Relaxed point defects in Zn3I2O9 (R3)

Each is one defect in a periodic cell, named by the atoms that it adds and removes. Nearby atoms may have rearranged, and its site needn't be the most stable one. Unless it was free, the lattice is the bulk crystal's, which may come from another functional.

I in place of one O atom (I17O71Zn24, charge +5), loosely relaxed in r2SCAN+rVV10:
112
Lattice="-10.4578 0 0 -5.2289 -9.0567 0 -5.2289 -3.0189 14.6059" pbc="T T T"
Zn -10.499 -6.076 0.552
Zn -7.958 -1.483 0.642
Zn -2.756 -1.536 0.629
Zn -5.442 -6.027 0.852
O -11.75 -7.579 1.122
O -11.324 -4.313 1.12
O -3.929 -3.121 1.137
O -8.768 -8.833 1.21
O -6.468 -7.679 1.246
O -13.972 -6.203 1.24
O -8.621 -6.247 1.232
O -9.078 -3.069 1.224
O -11.305 -1.718 1.162
O -6.07 -1.68 1.232
O -14.004 -8.826 1.298
O -6.222 -4.27 1.28
Zn -13.173 -4.516 1.918
Zn -15.811 -9.126 2.027
Zn -10.616 -9.028 2.017
Zn -8.02 -4.54 2.067
I -7.976 -7.591 2.442
I -13.206 -7.509 2.425
I -10.608 -3.035 2.379
I -5.384 -2.991 2.44
O -9.596 -7.513 3.349
O -12.347 -6.112 3.3
O -9.809 -4.42 3.344
O -12.241 -3.055 3.267
O -4.478 -1.639 3.33
O -7.219 -8.998 3.401
O -12.343 -8.86 3.363
O -14.773 -7.464 3.449
O -7.112 -6.247 3.399
O -4.626 -4.404 3.374
O -6.954 -2.899 3.444
O -9.846 -1.647 3.365
Zn -10.613 -5.971 4.639
Zn -5.308 -6.061 4.667
Zn -2.765 -1.428 4.733
Zn -7.753 -1.585 4.873
I -15.725 -9.131 5.225
I -13.231 -4.422 5.2
I -10.516 -8.985 5.266
I -7.94 -4.578 5.252
O -11.595 -4.7 5.925
O -11.545 -1.354 5.944
O -14.099 -9.387 5.963
O -8.866 -9.117 6.031
O -11.177 -7.45 5.976
O -9.027 -5.82 5.993
O -6.352 -5 6.024
O -3.357 -2.911 6.009
O -14.225 -5.69 6.105
O -11.447 -10.258 6.173
O -16.26 -7.645 6.238
O -8.352 -3.053 6.156
I -7.442 -7.498 7.791
I -13.191 -7.085 7.764
I -10.466 -2.991 7.912
I -5.318 -2.939 8.302
O -9.24 -10.763 8.601
O -14.774 -10.624 8.584
O -12.188 -8.697 8.554
O -12.19 -5.894 8.623
O -17.553 -8.966 8.721
O -9.653 -7.279 8.729
O -14.605 -7.283 8.83
O -6.785 -6.222 8.839
O -9.536 -4.302 8.772
O -11.966 -2.953 8.909
O -15.01 -4.367 9.039
I -10.557 -8.691 9.452
O -6.371 -2.186 9.659
Zn -10.416 -5.6 9.897
Zn -13.518 -10.858 9.986
Zn -18.036 -10.641 10
Zn -15.562 -6.037 10.106
O -11.169 -7.614 10.86
O -16.331 -10.531 11.237
O -8.688 -9.2 11.165
O -16.314 -7.751 11.194
O -13.76 -6.008 11.241
O -8.605 -5.946 11.222
O -13.89 -9.223 11.279
O -6.14 -4.6 11.264
O -11.353 -4.51 11.259
O -8.631 -3.234 11.32
O -13.8 -3.231 11.397
Zn -7.715 -7.611 12.047
I -15.555 -9.131 12.167
Zn -12.941 -7.66 12.243
I -12.933 -4.664 12.198
I -7.747 -4.617 12.188
I -10.248 -9.358 12.413
Zn -10.373 -3.093 12.392
Zn -5.062 -3.345 12.503
O -9.507 -7.919 13.299
O -12.171 -6.079 13.269
O -7.075 -5.983 13.35
O -6.907 -3.278 13.35
O -14.94 -10.466 13.448
O -17.08 -9.026 13.358
O -14.732 -7.892 13.383
O -9.534 -10.663 13.517
O -14.398 -4.685 13.517
O -9.196 -4.53 13.486
O -12.14 -3.45 13.496
O -11.795 -9.086 13.617
Zn -18.028 -10.682 13.883
Zn -13.038 -10.635 13.949
Zn -15.65 -6.21 13.892
Zn -10.322 -6.134 13.895

I in place of one O atom (I17O71Zn24, charge -1), loosely relaxed in r2SCAN+rVV10:
112
Lattice="-10.4578 0 0 -5.2289 -9.0567 0 -5.2289 -3.0189 14.6059" pbc="T T T"
Zn -5.251 -6.07 0.538
Zn -7.873 -1.553 0.597
Zn -10.428 -6.009 0.677
Zn -2.618 -1.584 0.656
O -13.802 -8.764 1.099
O -11.525 -7.599 1.135
O -5.974 -1.721 1.148
O -8.618 -8.869 1.197
O -6.308 -7.665 1.246
O -8.497 -6.32 1.2
O -13.749 -6.175 1.176
O -6.127 -4.35 1.232
O -11.233 -4.292 1.202
O -8.971 -3.074 1.218
O -3.856 -3.135 1.178
O -11.167 -1.674 1.245
Zn -13.051 -4.457 1.889
Zn -15.575 -9.063 2.018
Zn -10.465 -9.102 1.975
Zn -7.943 -4.584 2.05
I -13.02 -7.523 2.344
I -7.816 -7.63 2.432
I -5.35 -3.045 2.394
I -10.453 -2.975 2.571
O -12.223 -8.917 3.276
O -14.582 -7.477 3.311
O -12.14 -6.192 3.277
O -12.449 -2.984 3.349
O -6.957 -2.932 3.306
O -4.527 -1.652 3.303
O -7.091 -9.045 3.368
O -9.43 -7.634 3.35
O -6.992 -6.312 3.441
O -9.454 -4.754 3.438
O -4.674 -4.408 3.445
O -9.492 -1.313 3.374
Zn -10.412 -6.111 4.621
Zn -7.912 -1.456 4.676
Zn -2.56 -1.518 4.661
Zn -5.434 -5.953 4.877
I -13.136 -4.556 5.001
I -10.472 -9.132 5.238
I -15.662 -8.936 5.236
I -7.931 -4.521 5.242
O -11.554 -4.897 5.826
O -13.539 -3.044 5.937
O -8.641 -2.973 5.881
O -11.389 -1.265 5.921
O -8.844 -9.396 5.994
O -14.033 -9.153 6.007
O -11.024 -7.577 6.018
O -14.258 -5.656 5.967
O -6.28 -1.38 5.972
O -8.961 -5.75 6.078
O -5.843 -7.497 6.174
O -6.394 -4.744 6.252
I -4.902 -3.286 7.793
I -13.014 -7.145 7.853
I -10.565 -3.167 8.058
I -7.83 -7.512 8.16
O -14.773 -10.805 8.493
O -12.414 -8.739 8.461
O -4.03 -1.901 8.537
O -6.579 -3.039 8.7
O -12.063 -5.993 8.842
O -14.787 -4.651 8.812
O -17.535 -8.994 8.889
O -14.558 -7.405 8.887
O -9.416 -7.455 9.029
O -6.9 -6.219 9.011
O -9.692 -4.46 8.96
O -12.02 -2.917 9.079
Zn -14.115 -9.343 9.421
Zn -18.273 -10.502 9.971
Zn -15.66 -6.058 10.046
Zn -10.393 -6.014 10.049
I -11.553 -10.792 10.238
O -16.404 -10.396 11.263
O -8.714 -9.088 11.345
O -14.067 -8.979 11.346
O -13.879 -5.936 11.331
O -11.444 -4.555 11.308
O -8.696 -3.277 11.334
O -13.901 -3.148 11.324
O -16.421 -7.637 11.353
O -11.183 -7.427 11.412
O -8.664 -5.988 11.416
O -6.218 -4.64 11.385
I -10.425 -8.992 12.16
I -13.049 -4.531 12.201
I -15.679 -9.044 12.288
Zn -7.784 -7.556 12.298
I -7.842 -4.573 12.272
Zn -10.44 -3.021 12.255
Zn -13.033 -7.514 12.42
Zn -5.189 -3.105 12.507
O -14.978 -10.405 13.447
O -12.218 -3.25 13.396
O -7.01 -3.248 13.447
O -9.799 -10.446 13.469
O -17.186 -8.999 13.469
O -11.981 -8.955 13.508
O -9.618 -7.853 13.486
O -14.857 -7.827 13.537
O -12.37 -5.841 13.478
O -14.522 -4.488 13.504
O -7.145 -5.875 13.551
O -9.304 -4.474 13.556
Zn -18.333 -10.591 13.822
Zn -10.431 -6.056 13.806
Zn -13.054 -10.554 13.916
Zn -15.673 -6.059 14.113

I in place of one O atom (I17O71Zn24, charge -3), loosely relaxed in r2SCAN+rVV10:
112
Lattice="-10.4578 0 0 -5.2289 -9.0567 0 -5.2289 -3.0189 14.6059" pbc="T T T"
Zn -10.503 -6.093 0.61
Zn -5.248 -6.106 0.566
Zn -2.61 -1.495 0.609
Zn -7.834 -1.488 0.704
O -11.173 -4.292 0.861
O -6.456 -7.619 0.98
O -8.566 -6.228 0.997
O -6.019 -4.32 1
O -5.884 -1.788 1.031
O -8.749 -8.835 1.112
O -13.837 -6.294 1.122
O -8.988 -3.046 1.109
O -11.178 -1.61 1.122
O -13.817 -8.819 1.237
O -11.593 -7.607 1.165
O -3.67 -3.141 1.178
Zn -12.938 -4.62 1.585
Zn -15.732 -9.025 1.934
Zn -7.858 -4.531 1.879
Zn -10.536 -9.126 1.994
I -7.916 -7.524 2.256
I -5.258 -3.108 2.312
I -10.418 -3.001 2.435
I -13.099 -7.502 2.571
O -7.073 -6.098 3.129
O -6.903 -3.053 3.146
O -7.112 -8.808 3.208
O -15.006 -7.668 3.232
O -9.484 -7.425 3.21
O -12.191 -5.494 3.193
O -9.451 -4.492 3.209
O -9.427 -1.622 3.249
O -4.654 -4.549 3.267
O -4.491 -1.784 3.28
O -12.002 -9.175 3.386
O -12.191 -1.99 4.125
Zn -5.417 -6.205 4.374
Zn -10.692 -5.754 4.508
Zn -7.762 -1.358 4.606
I -12.953 -3.493 4.809
I -15.917 -9.273 5.213
I -10.238 -9.005 5.219
I -7.891 -4.484 5.19
O -11.095 -7.437 5.562
O -11.392 -4.089 5.571
O -14.169 -9.177 5.741
O -6.105 -7.65 5.74
O -8.333 -2.859 5.897
O -11.413 -10.14 6.012
O -9.125 -5.564 5.973
I -13.971 -5.912 6.125
O -6.402 -4.924 6.134
O -3.361 -2.653 6.196
O -8.999 -8.903 6.568
O -16.478 -10.165 6.696
Zn -7.883 -10.377 7.441
I -7.864 -7.32 8.123
I -5.247 -3.217 8.115
I -10.344 -3.019 8.078
I -12.942 -7.901 8.218
O -12.043 -2.7 8.743
O -7.36 -8.957 8.813
O -4.197 -1.86 8.808
O -14.655 -10.769 8.897
O -14.593 -7.679 8.938
O -9.467 -7.262 8.917
O -12.147 -6.423 8.9
O -14.947 -4.57 9.021
O -6.814 -3.017 8.96
O -6.866 -6.21 9.131
O -9.845 -4.444 9.054
O -12.208 -9.195 9.236
Zn -15.537 -6.228 9.988
Zn -10.542 -6.038 10.044
Zn -13.051 -10.757 10.103
Zn -18.304 -10.662 10.225
O -8.838 -9.135 11.241
O -16.468 -7.774 11.212
O -16.5 -10.546 11.251
O -11.214 -10.546 11.31
O -14.072 -9.219 11.278
O -11.206 -7.701 11.294
O -13.884 -5.979 11.26
O -8.692 -5.963 11.291
O -11.505 -4.583 11.286
O -6.241 -4.579 11.311
O -13.872 -3.193 11.311
O -8.648 -3.184 11.314
I -15.687 -9.146 12.179
I -10.43 -9.124 12.192
Zn -13.071 -7.639 12.174
Zn -7.814 -7.596 12.212
I -13.1 -4.605 12.233
I -7.845 -4.601 12.205
Zn -10.477 -3.102 12.305
Zn -5.24 -3.095 12.342
O -14.836 -7.868 13.314
O -15.036 -10.485 13.406
O -9.746 -10.445 13.428
O -17.207 -9.061 13.354
O -11.948 -9.024 13.37
O -9.601 -7.857 13.392
O -12.417 -5.968 13.385
O -7.172 -5.94 13.399
O -14.607 -4.53 13.416
O -9.36 -4.526 13.425
O -7.069 -3.324 13.44
O -12.285 -3.355 13.461
Zn -13.088 -10.595 13.822
Zn -10.487 -6.114 13.845
Zn -15.692 -6.139 13.961
Zn -18.288 -10.629 14.111

I in place of one O atom (I17O71Zn24, charge +2, atomic moments summing to 0.8 μB), loosely relaxed in r2SCAN+rVV10:
112
Lattice="-10.4578 0 0 -5.2289 -9.0567 0 -5.2289 -3.0189 14.6059" pbc="T T T"
Zn -5.287 -6.017 0.37
Zn -7.691 -1.626 0.572
Zn -10.448 -6.131 0.691
Zn -2.67 -1.566 0.725
O -13.78 -6.4 1.002
O -13.824 -8.979 1.16
O -11.528 -7.731 1.181
O -6.377 -7.612 1.183
O -8.539 -6.241 1.25
O -11.182 -4.315 1.23
O -8.937 -3.099 1.208
O -11.155 -1.732 1.245
O -8.665 -8.836 1.3
O -6.016 -4.377 1.26
O -3.64 -3.196 1.311
O -5.845 -1.755 1.273
Zn -13.03 -4.726 1.793
Zn -15.675 -9.064 1.935
Zn -10.454 -9.141 2.113
Zn -7.814 -4.545 2.103
I -13.076 -7.662 2.306
I -5.192 -3.122 2.418
I -7.826 -7.55 2.454
I -10.391 -3.027 2.457
O -14.683 -7.614 3.219
O -12.311 -6.209 3.158
O -12.263 -8.968 3.37
O -7.071 -8.966 3.388
O -6.999 -6.198 3.413
O -4.478 -4.52 3.425
O -9.584 -4.419 3.386
O -11.947 -2.974 3.439
O -6.803 -3.035 3.377
O -4.349 -1.754 3.409
O -9.562 -1.636 3.373
O -9.408 -7.474 3.456
Zn -2.543 -1.601 4.69
Zn -7.875 -1.456 4.68
Zn -5.248 -5.934 4.778
Zn -10.126 -6.173 4.896
I -12.926 -4.688 5.035
I -15.674 -8.972 5.222
I -10.385 -9.169 5.264
I -7.749 -4.419 5.382
O -13.997 -5.892 5.873
O -11.352 -5.004 5.881
O -13.383 -3.177 5.929
O -16.699 -10.25 6.001
O -14.05 -9.209 5.993
O -5.817 -7.453 6.031
O -8.491 -2.91 6.047
O -6.284 -1.329 5.962
O -8.842 -9.575 6.127
O -10.853 -7.638 6.129
O -6.093 -4.598 6.115
O -8.701 -5.705 6.271
I -10.829 -3.045 7.94
I -12.937 -7.473 7.969
I -4.613 -2.879 8.014
I -7.75 -7.391 8.17
O -6.529 -2.788 8.158
O -15.181 -10.598 8.413
O -12.148 -6.049 8.734
O -14.604 -7.355 8.836
O -14.833 -4.436 8.847
O -12.407 -2.766 8.81
O -12.236 -8.83 8.912
O -17.442 -8.885 8.967
O -9.324 -7.323 9.031
O -6.812 -6.102 9.01
O -9.968 -4.208 9.028
O -9.631 -10.689 9.3
Zn -15.486 -8.992 9.387
I -7.44 -2.218 9.79
Zn -10.512 -5.94 9.895
Zn -15.552 -5.873 10.029
Zn -18.25 -10.444 10.159
O -14.202 -9.054 11.178
O -16.463 -10.424 11.325
O -16.43 -7.681 11.333
O -13.88 -5.929 11.281
O -13.916 -3.166 11.333
O -8.607 -9.042 11.351
O -11.117 -7.311 11.387
O -8.663 -5.89 11.406
O -11.446 -4.536 11.357
O -6.234 -4.474 11.392
O -8.669 -3.141 11.516
I -10.422 -9.072 11.956
Zn -13.05 -7.583 12.19
I -13.087 -4.535 12.229
I -15.663 -9.052 12.326
Zn -7.775 -7.54 12.314
I -7.819 -4.565 12.371
Zn -10.489 -3.017 12.41
Zn -5.195 -3.127 12.549
Zn -10.458 -6.128 13.058
O -9.851 -10.489 13.339
O -12.02 -8.998 13.284
O -9.657 -7.94 13.371
O -12.278 -3.247 13.449
O -14.957 -10.408 13.488
O -17.129 -8.992 13.549
O -14.785 -7.825 13.477
O -7.097 -5.928 13.512
O -12.392 -5.845 13.462
O -14.56 -4.526 13.488
O -9.325 -4.542 13.567
O -7.023 -3.302 13.589
Zn -18.391 -10.548 13.795
Zn -13.017 -10.535 13.946
Zn -15.627 -6.11 14.017

I in place of one O atom (I17O71Zn24, charge -2, atomic moments summing to 0.9 μB), loosely relaxed in r2SCAN+rVV10:
112
Lattice="-10.4578 0 0 -5.2289 -9.0567 0 -5.2289 -3.0189 14.6059" pbc="T T T"
Zn -5.222 -6.076 0.491
Zn -10.424 -6.1 0.554
Zn -7.818 -1.567 0.616
Zn -2.557 -1.541 0.585
O -11.157 -4.352 0.947
O -6.365 -7.617 0.967
O -8.507 -6.248 1.015
O -6.005 -4.313 1.011
O -5.87 -1.778 1.027
O -8.658 -8.857 1.056
O -13.763 -8.849 1.11
O -11.51 -7.644 1.135
O -13.792 -6.321 1.053
O -8.943 -3.125 1.132
O -11.122 -1.699 1.101
O -3.633 -3.146 1.195
Zn -12.937 -4.66 1.592
Zn -15.668 -9.081 1.852
Zn -10.427 -9.152 1.984
Zn -7.802 -4.574 1.976
I -7.838 -7.572 2.222
I -5.239 -3.093 2.294
I -13.008 -7.578 2.412
I -10.342 -3.038 2.465
O -6.979 -8.856 3.133
O -7.033 -6.142 3.136
O -14.829 -7.744 3.178
O -9.406 -7.54 3.185
O -12.206 -5.782 3.181
O -4.59 -4.529 3.234
O -6.854 -3.059 3.191
O -4.489 -1.734 3.248
O -9.387 -1.584 3.183
O -12.088 -9.095 3.29
O -9.361 -4.493 3.328
Zn -5.308 -6.296 4.11
O -12.101 -2.027 4.162
Zn -10.65 -5.786 4.515
Zn -7.802 -1.394 4.557
I -12.955 -3.483 4.828
I -15.914 -9.278 5.224
I -10.245 -9.012 5.267
I -7.769 -4.571 5.454
O -6.137 -7.627 5.617
O -11.166 -7.474 5.563
O -11.466 -4.208 5.615
O -8.491 -2.921 5.724
O -14.163 -9.165 5.752
O -9.132 -5.699 5.85
O -11.462 -10.197 5.923
O -3.381 -2.574 6.14
I -14.356 -5.714 6.156
O -16.506 -10.101 6.731
O -9.075 -8.909 6.651
O -6.952 -4.778 7.038
Zn -7.903 -10.377 7.483
I -12.992 -7.794 8.147
I -10.355 -3.005 8.093
I -7.856 -7.312 8.214
I -5.317 -3.151 8.192
O -12.062 -2.708 8.742
O -9.423 -10.883 8.845
O -12.187 -6.325 8.836
O -14.691 -10.74 8.912
O -7.377 -8.974 8.863
O -14.632 -7.615 8.907
O -9.499 -7.254 8.922
O -15 -4.525 9.05
O -12.246 -9.12 9.112
O -9.839 -4.432 9.053
O -6.815 -2.929 9.129
O -6.93 -6.271 9.336
Zn -15.541 -6.186 10.017
Zn -10.588 -6.023 10.017
Zn -13.095 -10.629 10.114
Zn -18.303 -10.635 10.229
O -8.848 -9.097 11.231
O -16.464 -7.764 11.231
O -16.492 -10.535 11.254
O -11.243 -10.498 11.27
O -14.072 -9.175 11.287
O -11.239 -7.672 11.282
O -13.882 -5.975 11.264
O -8.734 -5.949 11.334
O -11.508 -4.583 11.264
O -6.239 -4.593 11.327
O -13.881 -3.176 11.297
O -8.648 -3.163 11.33
I -15.692 -9.133 12.183
I -10.45 -9.096 12.16
Zn -13.087 -7.613 12.232
Zn -7.821 -7.579 12.198
I -13.1 -4.585 12.21
I -7.849 -4.588 12.208
Zn -10.466 -3.097 12.288
Zn -5.255 -3.078 12.286
O -15.023 -10.462 13.412
O -9.764 -10.438 13.376
O -17.216 -9.059 13.354
O -11.958 -9.013 13.361
O -14.858 -7.858 13.351
O -9.624 -7.849 13.392
O -12.41 -5.932 13.398
O -7.181 -5.936 13.416
O -14.587 -4.519 13.418
O -9.349 -4.497 13.447
O -12.258 -3.332 13.41
O -7.035 -3.321 13.431
Zn -13.068 -10.609 13.793
Zn -10.472 -6.084 13.794
Zn -18.309 -10.633 13.968
Zn -15.714 -6.117 13.998

O in place of one Zn atom (I16O73Zn23, charge -2), loosely relaxed in r2SCAN+rVV10:
112
Lattice="-10.4578 0 0 -5.2289 -9.0567 0 -5.2289 -3.0189 14.6059" pbc="T T T"
Zn -10.431 -5.941 0.524
Zn -2.612 -1.397 0.528
Zn -5.163 -6.175 0.635
Zn -8.299 -1.324 0.749
O -13.631 -8.433 0.984
O -6.505 -7.557 1.09
O -11.105 -1.806 1.115
O -8.732 -8.812 1.194
O -8.604 -6.206 1.198
O -11.282 -4.282 1.19
O -5.951 -4.282 1.168
O -8.911 -3.181 1.249
O -3.762 -2.924 1.194
O -6.08 -1.671 1.221
O -10.23 -0.678 1.23
O -11.429 -7.389 1.309
O -13.734 -5.979 1.255
Zn -10.555 -9.017 1.977
Zn -7.741 -4.603 1.954
Zn -13.095 -4.334 2.055
I -7.865 -7.564 2.376
I -13.022 -7.37 2.375
I -5.274 -2.948 2.379
I -10.399 -3.155 2.469
O -12.339 -8.86 3.262
O -7.014 -6.168 3.297
O -7.24 -8.97 3.386
O -9.447 -7.494 3.376
O -14.569 -7.274 3.378
O -12.19 -6.074 3.435
O -9.727 -4.616 3.353
O -4.444 -4.296 3.365
O -12.05 -3.022 3.354
O -6.843 -3.033 3.378
O -4.486 -1.577 3.363
O -9.505 -1.981 3.561
Zn -10.5 -6.059 4.695
Zn -5.096 -5.999 4.691
I -15.643 -9.061 4.798
Zn -7.861 -1.693 4.814
Zn -2.703 -1.377 4.759
I -10.558 -9.016 5.227
I -7.838 -4.641 5.26
I -13.048 -4.438 5.281
O -14.104 -9.335 5.742
O -5.743 -7.582 5.698
O -11.445 -1.198 5.713
O -11.155 -7.501 6.023
O -8.879 -5.923 6.004
O -6.21 -4.901 6.009
O -11.411 -4.713 6.011
O -6.301 -1.276 6.018
O -8.966 -9.263 6.058
O -14.068 -5.683 6.118
O -3.152 -2.898 6.067
O -8.365 -3.152 6.156
I -13.132 -7.588 8.088
I -7.792 -7.577 8.127
I -10.461 -2.98 8.116
I -5.234 -3.025 8.147
O -9.567 -10.731 8.938
O -12.389 -9.023 8.896
O -14.722 -7.45 8.929
O -9.426 -7.432 8.884
O -12.203 -6.244 8.859
O -6.915 -6.222 8.939
O -9.772 -4.471 8.871
O -12.074 -2.899 8.926
O -14.769 -10.736 8.957
O -17.587 -9.029 8.967
O -14.96 -4.463 8.952
O -6.834 -2.929 8.973
Zn -10.488 -6.05 9.876
Zn -18.323 -10.596 9.978
Zn -13.051 -10.571 9.974
Zn -15.667 -6.028 9.968
O -11.226 -7.677 11.233
O -11.465 -4.587 11.243
O -16.501 -10.466 11.283
O -11.284 -10.467 11.336
O -14.078 -9.074 11.276
O -8.844 -9.119 11.306
O -16.472 -7.66 11.319
O -13.919 -5.919 11.282
O -8.646 -5.93 11.273
O -6.208 -4.571 11.347
O -8.622 -3.15 11.279
O -13.863 -3.131 11.339
I -15.683 -9.087 12.195
I -10.462 -9.051 12.205
Zn -13.063 -7.557 12.181
Zn -7.848 -7.572 12.24
I -13.048 -4.561 12.206
I -7.85 -4.551 12.198
Zn -10.451 -3.049 12.219
Zn -5.221 -3.027 12.318
O -14.969 -10.417 13.403
O -17.193 -9.027 13.424
O -11.965 -8.925 13.411
O -9.627 -7.778 13.404
O -12.385 -5.944 13.362
O -14.543 -4.494 13.449
O -9.368 -4.474 13.417
O -12.203 -3.313 13.397
O -9.798 -10.363 13.478
O -14.887 -7.817 13.451
O -7.19 -5.885 13.46
O -7.06 -3.292 13.466
Zn -18.292 -10.623 13.805
Zn -15.713 -6.058 13.784
Zn -13.029 -10.524 13.922
Zn -10.498 -6.056 13.85

O in place of one Zn atom (I16O73Zn23, charge -4), loosely relaxed in r2SCAN+rVV10:
112
Lattice="-10.4578 0 0 -5.2289 -9.0567 0 -5.2289 -3.0189 14.6059" pbc="T T T"
Zn -7.784 -1.493 0.542
Zn -2.6 -1.544 0.547
Zn -10.441 -6.027 0.56
Zn -5.241 -6.015 0.551
O -13.844 -8.803 1.021
O -8.617 -8.846 1.017
O -11.577 -7.59 1.036
O -6.336 -7.616 1.028
O -13.786 -6.204 1.021
O -8.517 -6.245 1.034
O -11.229 -4.259 1.035
O -8.922 -3.045 0.999
O -11.13 -1.683 1.04
O -6.02 -4.262 1.144
O -5.881 -1.685 1.143
O -3.715 -3.096 1.159
Zn -15.66 -9.047 1.908
Zn -10.455 -9.032 2.045
Zn -7.82 -4.554 2.062
Zn -13.025 -4.518 2.08
I -7.837 -7.58 2.259
I -13.076 -7.517 2.257
I -10.396 -3.007 2.252
I -5.21 -3.014 2.386
O -9.436 -7.648 3.141
O -12.339 -6.104 3.147
O -9.533 -4.368 3.104
O -7.009 -8.961 3.17
O -12.252 -8.874 3.188
O -14.688 -7.577 3.155
O -7.061 -6.196 3.185
O -11.977 -3.034 3.197
O -9.614 -1.602 3.169
O -4.409 -4.401 3.312
O -6.833 -3.016 3.286
O -4.414 -1.605 3.297
Zn -7.715 -1.959 4.92
Zn -2.995 -1.501 4.899
Zn -5.081 -5.619 5.031
I -15.676 -9.048 5.104
O -10.428 -5.862 5.315
I -10.72 -8.396 5.472
I -8.499 -5.168 5.498
I -12.364 -4.636 5.512
O -13.682 -5.929 5.649
O -8.902 -3.364 5.643
O -11.345 -10.16 5.652
O -8.96 -8.888 5.666
O -6.572 -4.682 5.727
O -13.654 -3.229 5.724
O -16.882 -10.173 5.89
O -14.124 -9.564 5.912
O -16.032 -7.472 5.946
O -10.976 -7.915 7.164
O -8.623 -5.565 7.24
O -11.932 -4.639 7.241
I -5.261 -3.063 7.9
I -13.139 -7.673 8.211
I -7.727 -7.521 8.198
I -10.55 -2.923 8.221
O -9.587 -10.763 8.689
O -14.978 -4.501 8.705
O -6.855 -2.948 8.743
O -14.783 -10.661 8.963
O -12.45 -9.113 9.037
O -17.533 -9.038 8.96
O -14.764 -7.502 8.99
O -6.827 -6.24 9.077
O -12.104 -2.776 9.108
O -9.258 -7.48 9.162
O -12.306 -6.395 9.177
O -9.844 -4.276 9.188
Zn -10.46 -6.049 9.649
Zn -18.475 -10.484 9.92
Zn -13.068 -10.724 9.956
Zn -15.568 -5.973 9.967
O -13.895 -3.126 11.248
O -11.251 -10.469 11.254
O -16.5 -10.434 11.297
O -14.054 -9.086 11.302
O -8.824 -9.132 11.296
O -11.225 -7.677 11.267
O -16.45 -7.64 11.302
O -13.943 -5.901 11.304
O -8.64 -5.895 11.277
O -11.483 -4.553 11.267
O -6.207 -4.522 11.257
O -8.585 -3.087 11.299
I -15.67 -9.058 12.184
I -10.46 -9.074 12.17
Zn -13.055 -7.544 12.179
Zn -7.826 -7.544 12.176
I -13.076 -4.505 12.165
I -7.813 -4.531 12.172
Zn -10.453 -3.019 12.167
Zn -5.222 -3.016 12.258
O -15.012 -10.409 13.411
O -9.775 -10.402 13.398
O -11.944 -8.985 13.404
O -17.178 -8.95 13.405
O -14.833 -7.807 13.411
O -9.625 -7.798 13.387
O -12.384 -5.862 13.391
O -7.14 -5.857 13.407
O -14.566 -4.426 13.395
O -9.332 -4.445 13.391
O -12.252 -3.26 13.392
O -7.001 -3.272 13.395
Zn -13.087 -10.574 13.83
Zn -18.283 -10.537 13.824
Zn -15.649 -6.051 13.82
Zn -10.446 -6.036 13.789

O in place of one Zn atom (I16O73Zn23, charge -1, atomic moments summing to 0.9 μB), loosely relaxed in r2SCAN+rVV10:
112
Lattice="-10.4578 0 0 -5.2289 -9.0567 0 -5.2289 -3.0189 14.6059" pbc="T T T"
Zn -2.771 -1.444 0.458
Zn -5.207 -6.121 0.634
Zn -10.47 -5.864 0.553
Zn -7.98 -1.431 0.627
O -10.486 -0.735 0.844
O -13.686 -8.605 1.08
O -6.475 -7.556 1.137
O -8.718 -8.798 1.192
O -11.494 -7.41 1.219
O -8.61 -6.189 1.189
O -13.754 -6.07 1.216
O -5.985 -4.262 1.181
O -3.732 -3.011 1.222
O -5.98 -1.656 1.228
O -11.264 -4.203 1.282
O -8.929 -3.06 1.307
O -11.329 -1.619 1.339
Zn -10.535 -8.97 1.988
Zn -7.782 -4.571 1.99
Zn -13.065 -4.431 2.095
I -7.866 -7.542 2.389
I -13.045 -7.43 2.381
I -5.24 -2.974 2.404
I -10.375 -3.094 2.531
O -12.262 -8.846 3.299
O -9.486 -7.477 3.341
O -7.043 -6.135 3.312
O -7.251 -8.918 3.434
O -14.57 -7.313 3.403
O -12.198 -6.069 3.372
O -9.668 -4.543 3.4
O -4.429 -4.361 3.362
O -12.005 -2.968 3.423
O -6.815 -3.011 3.383
O -4.412 -1.632 3.387
O -9.509 -1.845 3.552
Zn -10.447 -6.066 4.688
Zn -5.079 -5.972 4.703
Zn -2.671 -1.437 4.747
I -15.68 -9.01 4.919
Zn -7.899 -1.643 4.876
I -10.522 -9.047 5.226
I -7.793 -4.609 5.298
I -13.013 -4.471 5.311
O -16.703 -10.209 5.825
O -14.118 -9.277 5.826
O -5.768 -7.505 5.775
O -11.1 -7.51 5.994
O -8.816 -5.922 6.012
O -11.37 -4.756 6.023
O -6.159 -4.839 6.045
O -6.313 -1.258 6.037
O -8.943 -9.321 6.072
O -14.032 -5.73 6.124
O -13.57 -2.939 6.107
O -8.368 -3.127 6.188
I -13.075 -7.595 8.089
I -7.811 -7.618 8.1
I -10.471 -2.995 8.124
I -5.223 -2.986 8.142
O -9.452 -7.468 8.837
O -9.555 -10.702 8.942
O -12.357 -9.035 8.905
O -14.704 -7.501 8.873
O -6.971 -6.209 8.873
O -9.774 -4.487 8.868
O -14.914 -4.433 8.914
O -14.772 -10.747 8.954
O -17.567 -8.987 9.041
O -12.226 -6.254 8.953
O -12.071 -2.912 8.958
O -6.8 -2.944 9.017
Zn -15.676 -6.037 9.726
Zn -10.454 -6.08 9.86
Zn -18.313 -10.59 9.976
Zn -13.065 -10.571 9.955
O -8.643 -3.188 11.232
O -16.513 -10.455 11.273
O -11.295 -10.463 11.333
O -14.069 -9.082 11.272
O -8.853 -9.11 11.312
O -11.229 -7.659 11.287
O -8.676 -5.966 11.256
O -11.479 -4.598 11.268
O -13.867 -3.124 11.309
O -16.423 -7.599 11.384
O -13.996 -5.932 11.363
O -6.189 -4.644 11.36
I -15.664 -9.118 12.205
I -10.465 -9.066 12.217
Zn -13.049 -7.575 12.214
I -7.881 -4.573 12.164
I -13.061 -4.526 12.204
Zn -10.459 -3.048 12.204
Zn -7.863 -7.6 12.257
Zn -5.242 -3.01 12.302
Zn -15.695 -6.071 12.895
O -14.971 -10.461 13.388
O -17.182 -9.019 13.426
O -11.963 -8.945 13.441
O -9.631 -7.806 13.443
O -12.423 -5.89 13.434
O -7.188 -5.881 13.426
O -14.566 -4.462 13.425
O -9.394 -4.503 13.409
O -12.227 -3.294 13.424
O -7.1 -3.301 13.414
O -9.796 -10.389 13.477
O -14.874 -7.844 13.453
Zn -10.521 -6.096 13.812
Zn -18.299 -10.599 13.918
Zn -13.045 -10.543 13.939
